Relaxed structures from a DFT study of Al on Si's site at the Frank partial of interstitial type in Si (Fd-3m)

They can include metastable forms and reference structures, such as a clean host or a free molecule. Learned potentials proposed many of the starting structures, and made any amorphous part.

Carriers that the clean core traps (Si624, charge -2), relaxed in r2SCAN:
624
Lattice="20.0514 -20.3168 -0.0005 20.2121 20.3168 -0.0013 0 0 15.3992" pbc="T T T"
Si 25.35 -12.391 0.02
Si 18.632 -9.754 0.018
Si 14.094 -9.149 0.004
Si 20.883 -9.009 0.039
Si 14.127 -6.756 0.043
Si 25.563 6.767 0.041
Si 18.808 9.022 0.038
Si 25.597 9.159 0.002
Si 21.06 9.765 0.016
Si 14.342 12.405 0.019
Si 25.366 -10.048 0.059
Si 27.652 -9.517 0.103
Si 27.652 -7.136 0.119
Si 20.912 -6.658 0.079
Si 29.917 -6.552 0.131
Si 23.192 -5.973 0.1
Si 16.359 -5.888 0.067
Si 23.237 -3.598 0.14
Si 16.38 -3.509 0.118
Si 11.806 -2.801 0.12
Si 18.655 -2.734 0.128
Si 21.033 2.746 0.128
Si 27.884 2.811 0.118
Si 23.309 3.52 0.117
Si 16.452 3.611 0.14
Si 23.331 5.898 0.065
Si 16.498 5.986 0.099
Si 9.774 6.566 0.132
Si 18.778 6.671 0.078
Si 12.039 7.149 0.119
Si 12.039 9.531 0.102
Si 14.325 10.061 0.058
Si 29.936 -4.156 0.175
Si 25.523 -2.891 0.168
Si 18.708 -0.363 0.193
Si 20.98 0.375 0.192
Si 14.166 2.903 0.168
Si 9.756 4.169 0.177
Si 25.511 -0.472 0.28
Si 14.178 0.484 0.282
Si 11.921 -0.288 0.425
Si 27.768 0.299 0.422
Si 8.307 -1.342 1.473
Si 31.385 1.352 1.471
Si 6.02 -1.14 1.597
Si 33.673 1.151 1.595
Si 19.746 -19.146 1.748
Si 35.848 -1.941 1.736
Si 33.738 -1.11 1.651
Si 5.957 1.123 1.655
Si 3.847 1.954 1.738
Si 37.811 1.984 1.729
Si 22.095 18.345 1.73
Si 19.948 19.158 1.748
Si 17.547 -15.989 1.835
Si 6.409 -4.78 1.839
Si 8.524 -3.639 1.841
Si 31.168 3.648 1.839
Si 33.283 4.789 1.837
Si 22.147 16.001 1.833
Si 24.113 -16.062 1.868
Si 19.744 -15.201 1.853
Si 26.437 -13.25 1.945
Si 13.051 -13.2 1.867
Si 19.738 -12.868 1.897
Si 15.236 -12.222 1.887
Si 21.976 -12.143 1.919
Si 15.25 -9.862 1.925
Si 10.796 -9.566 1.891
Si 17.482 -9.013 1.947
Si 10.87 -7.194 1.886
Si 33.335 -4.727 1.895
Si 35.632 -4.242 1.867
Si 6.358 4.741 1.897
Si 28.821 7.202 1.885
Si 22.21 9.023 1.945
Si 28.896 9.573 1.889
Si 24.442 9.872 1.924
Si 17.716 12.156 1.917
Si 24.456 12.232 1.886
Si 19.954 12.88 1.896
Si 26.641 13.208 1.866
Si 13.255 13.264 1.944
Si 19.95 15.213 1.852
Si 28.738 -10.436 2.031
Si 21.999 -9.807 1.961
Si 24.277 -9.182 1.986
Si 31.002 -7.487 2.041
Si 24.301 -6.819 2.022
Si 17.507 -6.65 1.988
Si 26.583 -6.201 2.047
Si 12.974 -6.012 1.971
Si 19.77 -5.881 2.008
Si 12.976 -3.581 2.035
Si 19.806 -3.517 2.049
Si 24.46 2.734 2.049
Si 19.883 3.53 2.049
Si 26.713 3.591 2.033
Si 19.92 5.893 2.006
Si 26.717 6.021 1.969
Si 13.108 6.215 2.047
Si 22.183 6.661 1.986
Si 15.389 6.833 2.021
Si 8.69 7.501 2.042
Si 15.415 9.196 1.985
Si 17.693 9.82 1.96
Si 10.954 10.45 2.031
Si 26.621 -3.794 2.083
Si 28.9 -3.147 2.135
Si 22.092 -2.791 2.068
Si 15.229 -2.723 2.05
Si 22.118 -0.416 2.125
Si 17.57 0.429 2.125
Si 17.596 2.804 2.067
Si 10.791 3.161 2.137
Si 13.069 3.808 2.083
Si 15.307 -0.33 2.179
Si 24.381 0.341 2.178
Si 28.81 -0.71 2.422
Si 10.882 0.723 2.426
Si 8.832 -0.07 3.334
Si 30.861 0.079 3.332
Si 5.045 -1.935 3.545
Si 34.648 1.946 3.542
Si 32.537 -1.583 3.571
Si 2.89 -1.164 3.646
Si 36.804 1.176 3.643
Si 7.158 1.595 3.574
Si 20.76 -18.343 3.678
Si 36.848 -1.139 3.66
Si 2.846 1.151 3.663
Si 18.934 18.355 3.677
Si 20.823 -15.999 3.773
Si 23.041 -15.262 3.796
Si 16.448 -15.222 3.765
Si 16.406 -12.898 3.808
Si 23.069 -12.948 3.841
Si 18.623 -12.096 3.826
Si 11.942 -10.225 3.817
Si 9.72 -6.541 3.801
Si 5.204 -4.226 3.755
Si 9.749 -4.155 3.789
Si 32.25 -3.868 3.817
Si 7.442 3.881 3.819
Si 29.943 4.163 3.787
Si 34.489 4.236 3.752
Si 29.972 6.55 3.8
Si 32.092 7.729 3.795
Si 27.75 10.233 3.815
Si 21.069 12.107 3.824
Si 27.812 12.596 3.795
Si 23.286 12.91 3.806
Si 16.624 12.961 3.84
Si 23.245 15.233 3.764
Si 16.653 15.275 3.795
Si 18.871 16.011 3.772
Si 25.35 -12.391 3.87
Si 25.367 -10.047 3.908
Si 18.631 -9.754 3.868
Si 14.094 -9.148 3.853
Si 20.883 -9.009 3.889
Si 14.127 -6.756 3.893
Si 20.912 -6.658 3.929
Si 23.192 -5.973 3.95
Si 16.359 -5.888 3.917
Si 23.331 5.899 3.915
Si 16.498 5.986 3.949
Si 18.778 6.671 3.928
Si 25.564 6.766 3.89
Si 18.808 9.022 3.888
Si 25.598 9.157 3.852
Si 21.06 9.765 3.866
Si 14.325 10.061 3.908
Si 14.342 12.405 3.869
Si 27.653 -9.517 3.952
Si 27.652 -7.135 3.969
Si 29.917 -6.551 3.981
Si 29.936 -4.155 4.025
Si 23.237 -3.598 3.99
Si 16.38 -3.509 3.968
Si 25.523 -2.891 4.018
Si 11.806 -2.801 3.97
Si 18.655 -2.734 3.978
Si 18.708 -0.363 4.043
Si 20.98 0.375 4.042
Si 21.033 2.746 3.978
Si 27.884 2.811 3.968
Si 14.166 2.904 4.018
Si 23.308 3.52 3.967
Si 16.452 3.611 3.99
Si 9.755 4.169 4.027
Si 9.774 6.566 3.982
Si 12.039 7.149 3.969
Si 12.039 9.531 3.952
Si 25.51 -0.472 4.13
Si 14.178 0.485 4.132
Si 11.921 -0.288 4.275
Si 27.768 0.299 4.272
Si 8.307 -1.342 5.322
Si 31.385 1.352 5.32
Si 6.02 -1.14 5.447
Si 33.673 1.152 5.445
Si 33.737 -1.11 5.501
Si 5.957 1.123 5.504
Si 19.746 -19.146 5.599
Si 35.847 -1.941 5.585
Si 3.847 1.954 5.588
Si 37.811 1.984 5.579
Si 22.095 18.345 5.581
Si 19.948 19.158 5.598
Si 24.113 -16.062 5.718
Si 17.547 -15.989 5.684
Si 19.744 -15.201 5.703
Si 13.051 -13.199 5.717
Si 19.738 -12.868 5.747
Si 15.236 -12.222 5.737
Si 10.796 -9.566 5.741
Si 10.87 -7.194 5.736
Si 6.409 -4.779 5.689
Si 33.335 -4.727 5.745
Si 35.632 -4.242 5.716
Si 8.524 -3.638 5.69
Si 31.168 3.648 5.689
Si 6.358 4.741 5.747
Si 33.283 4.789 5.687
Si 28.821 7.202 5.735
Si 28.896 9.574 5.739
Si 24.456 12.232 5.735
Si 19.954 12.88 5.745
Si 26.641 13.209 5.715
Si 19.95 15.213 5.702
Si 22.147 16.001 5.684
Si 26.437 -13.25 5.794
Si 21.976 -12.143 5.769
Si 15.25 -9.862 5.775
Si 21.999 -9.807 5.811
Si 24.277 -9.182 5.836
Si 17.482 -9.013 5.796
Si 17.507 -6.65 5.838
Si 12.974 -6.011 5.821
Si 26.717 6.021 5.819
Si 22.184 6.661 5.836
Si 22.21 9.024 5.794
Si 15.415 9.196 5.835
Si 17.693 9.82 5.81
Si 24.442 9.872 5.773
Si 17.717 12.156 5.768
Si 13.255 13.264 5.794
Si 28.738 -10.436 5.881
Si 31.002 -7.487 5.89
Si 24.302 -6.818 5.872
Si 26.583 -6.2 5.897
Si 19.77 -5.881 5.857
Si 26.621 -3.794 5.933
Si 12.976 -3.581 5.885
Si 19.806 -3.517 5.899
Si 22.093 -2.791 5.918
Si 15.229 -2.722 5.9
Si 24.46 2.734 5.899
Si 17.596 2.804 5.917
Si 19.883 3.53 5.898
Si 26.714 3.591 5.883
Si 13.069 3.808 5.933
Si 19.92 5.893 5.856
Si 13.108 6.215 5.897
Si 15.389 6.833 5.871
Si 8.69 7.502 5.891
Si 10.954 10.45 5.881
Si 28.9 -3.147 5.985
Si 22.118 -0.416 5.974
Si 15.308 -0.329 6.029
Si 24.381 0.342 6.027
Si 17.57 0.429 5.975
Si 10.791 3.161 5.986
Si 28.811 -0.71 6.272
Si 10.881 0.723 6.275
Si 8.832 -0.07 7.184
Si 30.861 0.081 7.182
Si 5.045 -1.935 7.395
Si 32.536 -1.582 7.421
Si 7.158 1.595 7.424
Si 34.648 1.947 7.392
Si 20.761 -18.343 7.528
Si 2.891 -1.163 7.496
Si 36.847 -1.139 7.51
Si 2.847 1.152 7.512
Si 36.803 1.176 7.493
Si 18.934 18.355 7.527
Si 20.823 -15.999 7.623
Si 23.041 -15.262 7.646
Si 16.449 -15.221 7.615
Si 5.204 -4.226 7.604
Si 9.749 -4.154 7.638
Si 29.943 4.163 7.637
Si 34.49 4.237 7.602
Si 29.972 6.549 7.65
Si 32.093 7.729 7.645
Si 27.811 12.597 7.644
Si 23.245 15.233 7.614
Si 16.653 15.275 7.645
Si 18.871 16.011 7.622
Si 16.407 -12.898 7.658
Si 23.069 -12.948 7.691
Si 25.35 -12.391 7.72
Si 18.624 -12.095 7.676
Si 11.942 -10.225 7.666
Si 18.632 -9.754 7.718
Si 14.094 -9.148 7.703
Si 20.883 -9.009 7.739
Si 14.127 -6.756 7.742
Si 9.72 -6.541 7.651
Si 32.25 -3.868 7.666
Si 7.443 3.882 7.669
Si 25.563 6.767 7.74
Si 18.808 9.022 7.737
Si 25.597 9.159 7.701
Si 21.06 9.765 7.716
Si 27.75 10.234 7.665
Si 21.069 12.107 7.674
Si 14.342 12.405 7.719
Si 23.286 12.909 7.656
Si 16.624 12.961 7.689
Si 25.367 -10.048 7.758
Si 27.652 -9.517 7.802
Si 27.652 -7.135 7.819
Si 20.912 -6.658 7.779
Si 29.917 -6.552 7.831
Si 23.192 -5.973 7.8
Si 16.359 -5.888 7.767
Si 23.237 -3.598 7.84
Si 16.38 -3.509 7.818
Si 11.806 -2.801 7.819
Si 18.655 -2.734 7.828
Si 21.033 2.746 7.827
Si 27.884 2.811 7.817
Si 23.309 3.52 7.816
Si 16.452 3.611 7.839
Si 23.332 5.899 7.765
Si 16.498 5.986 7.799
Si 9.774 6.566 7.832
Si 18.778 6.671 7.777
Si 12.039 7.15 7.819
Si 12.039 9.532 7.802
Si 14.325 10.062 7.757
Si 29.937 -4.155 7.875
Si 25.523 -2.89 7.867
Si 18.708 -0.363 7.892
Si 20.98 0.375 7.892
Si 14.166 2.904 7.868
Si 9.756 4.169 7.876
Si 25.511 -0.472 7.98
Si 14.178 0.485 7.981
Si 11.921 -0.288 8.125
Si 27.768 0.299 8.121
Si 8.307 -1.342 9.172
Si 31.386 1.354 9.17
Si 6.02 -1.139 9.297
Si 33.674 1.152 9.295
Si 19.746 -19.146 9.448
Si 35.848 -1.941 9.435
Si 33.738 -1.109 9.351
Si 5.957 1.123 9.354
Si 3.847 1.954 9.438
Si 37.811 1.984 9.429
Si 22.095 18.345 9.43
Si 19.948 19.158 9.447
Si 17.547 -15.989 9.534
Si 6.409 -4.779 9.539
Si 8.524 -3.638 9.54
Si 31.169 3.65 9.539
Si 33.284 4.79 9.536
Si 22.147 16.001 9.533
Si 24.113 -16.061 9.568
Si 19.744 -15.201 9.553
Si 13.051 -13.199 9.567
Si 26.437 -13.25 9.644
Si 19.738 -12.868 9.597
Si 15.237 -12.221 9.587
Si 21.976 -12.143 9.619
Si 15.25 -9.862 9.625
Si 10.796 -9.565 9.59
Si 17.482 -9.012 9.646
Si 10.87 -7.194 9.586
Si 33.335 -4.727 9.595
Si 35.632 -4.242 9.566
Si 6.358 4.741 9.597
Si 28.822 7.203 9.584
Si 22.21 9.024 9.644
Si 28.896 9.575 9.588
Si 24.442 9.872 9.623
Si 17.717 12.156 9.617
Si 24.456 12.232 9.585
Si 19.954 12.88 9.595
Si 26.641 13.209 9.565
Si 13.255 13.264 9.643
Si 19.95 15.213 9.551
Si 28.738 -10.436 9.731
Si 21.999 -9.807 9.661
Si 24.277 -9.182 9.685
Si 31.002 -7.487 9.74
Si 24.301 -6.819 9.721
Si 17.507 -6.649 9.688
Si 26.583 -6.2 9.747
Si 12.974 -6.011 9.671
Si 19.77 -5.88 9.707
Si 12.976 -3.581 9.735
Si 19.806 -3.517 9.749
Si 24.461 2.734 9.748
Si 19.883 3.53 9.748
Si 26.714 3.591 9.732
Si 19.92 5.893 9.706
Si 26.717 6.021 9.668
Si 13.108 6.215 9.747
Si 22.184 6.661 9.686
Si 15.389 6.833 9.721
Si 8.69 7.502 9.741
Si 15.415 9.196 9.684
Si 17.693 9.82 9.659
Si 10.954 10.451 9.731
Si 26.621 -3.794 9.783
Si 28.9 -3.147 9.835
Si 22.093 -2.791 9.768
Si 15.229 -2.722 9.75
Si 22.118 -0.416 9.824
Si 17.57 0.429 9.825
Si 17.596 2.804 9.767
Si 10.791 3.161 9.836
Si 13.07 3.808 9.783
Si 15.308 -0.329 9.878
Si 24.382 0.342 9.878
Si 28.811 -0.711 10.122
Si 10.882 0.723 10.125
Si 8.832 -0.07 11.034
Si 30.86 0.08 11.031
Si 5.045 -1.935 11.244
Si 34.649 1.947 11.243
Si 32.537 -1.581 11.27
Si 2.89 -1.163 11.345
Si 36.804 1.176 11.343
Si 7.158 1.595 11.274
Si 20.761 -18.343 11.378
Si 36.848 -1.139 11.36
Si 2.847 1.151 11.362
Si 18.934 18.355 11.377
Si 20.823 -15.999 11.473
Si 23.041 -15.262 11.496
Si 16.448 -15.221 11.465
Si 16.406 -12.898 11.508
Si 23.069 -12.947 11.541
Si 18.624 -12.096 11.526
Si 11.942 -10.224 11.516
Si 9.72 -6.541 11.501
Si 5.204 -4.225 11.454
Si 9.749 -4.155 11.488
Si 32.25 -3.867 11.516
Si 7.443 3.881 11.518
Si 29.943 4.164 11.487
Si 34.49 4.237 11.452
Si 29.972 6.551 11.5
Si 32.093 7.73 11.495
Si 27.75 10.233 11.515
Si 21.069 12.107 11.524
Si 27.812 12.596 11.494
Si 23.286 12.909 11.506
Si 16.624 12.961 11.539
Si 23.245 15.233 11.464
Si 16.653 15.275 11.494
Si 18.871 16.011 11.472
Si 25.35 -12.391 11.57
Si 25.367 -10.047 11.608
Si 18.631 -9.754 11.568
Si 14.094 -9.148 11.553
Si 20.883 -9.01 11.589
Si 14.127 -6.756 11.592
Si 20.912 -6.658 11.629
Si 23.192 -5.973 11.649
Si 16.359 -5.888 11.617
Si 23.331 5.899 11.615
Si 16.498 5.986 11.649
Si 18.778 6.671 11.627
Si 25.564 6.766 11.59
Si 18.808 9.022 11.587
Si 25.598 9.158 11.551
Si 21.061 9.765 11.566
Si 14.325 10.062 11.607
Si 14.342 12.405 11.569
Si 27.653 -9.517 11.652
Si 27.652 -7.135 11.668
Si 29.917 -6.551 11.68
Si 29.937 -4.155 11.725
Si 23.237 -3.598 11.689
Si 16.38 -3.509 11.668
Si 25.523 -2.89 11.717
Si 11.806 -2.801 11.669
Si 18.655 -2.734 11.678
Si 18.708 -0.363 11.742
Si 20.98 0.375 11.741
Si 21.033 2.746 11.677
Si 27.883 2.811 11.668
Si 14.166 2.904 11.717
Si 23.309 3.52 11.666
Si 16.452 3.611 11.689
Si 9.756 4.169 11.726
Si 9.774 6.566 11.681
Si 12.039 7.149 11.669
Si 12.039 9.531 11.652
Si 25.511 -0.472 11.83
Si 14.178 0.485 11.831
Si 11.921 -0.288 11.975
Si 27.769 0.299 11.972
Si 8.307 -1.342 13.022
Si 31.384 1.353 13.019
Si 6.02 -1.14 13.147
Si 33.672 1.152 13.145
Si 33.738 -1.109 13.2
Si 5.957 1.123 13.204
Si 19.746 -19.146 13.298
Si 35.847 -1.941 13.285
Si 3.847 1.954 13.287
Si 37.811 1.984 13.279
Si 22.096 18.345 13.28
Si 19.949 19.158 13.297
Si 24.113 -16.062 13.418
Si 17.547 -15.989 13.384
Si 19.744 -15.201 13.402
Si 13.051 -13.199 13.416
Si 19.739 -12.868 13.447
Si 15.236 -12.222 13.437
Si 10.796 -9.566 13.441
Si 10.87 -7.194 13.436
Si 6.409 -4.779 13.388
Si 33.335 -4.726 13.445
Si 35.632 -4.242 13.416
Si 8.524 -3.639 13.39
Si 31.168 3.648 13.389
Si 6.358 4.741 13.447
Si 33.283 4.789 13.386
Si 28.822 7.202 13.435
Si 28.896 9.574 13.439
Si 24.456 12.232 13.435
Si 19.954 12.88 13.445
Si 26.641 13.209 13.415
Si 19.95 15.213 13.401
Si 22.147 16.001 13.383
Si 26.437 -13.25 13.494
Si 21.976 -12.143 13.469
Si 15.25 -9.862 13.475
Si 21.999 -9.807 13.511
Si 24.277 -9.182 13.535
Si 17.482 -9.012 13.496
Si 17.507 -6.649 13.538
Si 12.974 -6.012 13.521
Si 26.717 6.021 13.519
Si 22.184 6.661 13.536
Si 22.21 9.023 13.494
Si 15.415 9.196 13.534
Si 17.693 9.82 13.509
Si 24.442 9.872 13.473
Si 17.717 12.156 13.467
Si 13.255 13.264 13.493
Si 28.738 -10.436 13.58
Si 31.002 -7.487 13.59
Si 24.301 -6.819 13.571
Si 26.583 -6.201 13.597
Si 19.77 -5.881 13.557
Si 26.62 -3.794 13.633
Si 12.976 -3.581 13.585
Si 19.806 -3.517 13.599
Si 22.093 -2.791 13.617
Si 15.229 -2.722 13.6
Si 24.461 2.734 13.598
Si 17.596 2.804 13.617
Si 19.883 3.53 13.598
Si 26.714 3.591 13.584
Si 13.069 3.808 13.633
Si 19.92 5.893 13.555
Si 13.108 6.215 13.597
Si 15.389 6.833 13.571
Si 8.69 7.501 13.591
Si 10.954 10.45 13.58
Si 28.899 -3.147 13.685
Si 22.118 -0.416 13.674
Si 15.307 -0.33 13.728
Si 24.381 0.342 13.727
Si 17.57 0.429 13.674
Si 10.791 3.16 13.686
Si 28.811 -0.71 13.972
Si 10.881 0.723 13.975
Si 8.832 -0.07 14.884
Si 30.862 0.08 14.882
Si 5.045 -1.936 15.094
Si 32.538 -1.583 15.12
Si 7.158 1.595 15.124
Si 34.648 1.947 15.092
Si 20.761 -18.343 15.227
Si 2.891 -1.163 15.195
Si 36.847 -1.139 15.209
Si 2.847 1.151 15.212
Si 36.803 1.176 15.193
Si 18.934 18.355 15.226
Si 20.823 -15.999 15.323
Si 23.041 -15.262 15.345
Si 16.448 -15.222 15.315
Si 5.204 -4.226 15.304
Si 9.749 -4.155 15.338
Si 29.943 4.163 15.337
Si 34.49 4.237 15.302
Si 29.972 6.549 15.35
Si 32.093 7.729 15.345
Si 27.811 12.596 15.344
Si 23.246 15.232 15.314
Si 16.653 15.275 15.344
Si 18.871 16.011 15.322
Si 16.407 -12.898 15.358
Si 23.069 -12.948 15.39
Si 18.624 -12.095 15.376
Si 11.942 -10.225 15.366
Si 9.72 -6.541 15.351
Si 32.25 -3.868 15.366
Si 7.443 3.881 15.368
Si 27.75 10.233 15.365
Si 21.069 12.107 15.374
Si 23.286 12.908 15.356
Si 16.623 12.961 15.389
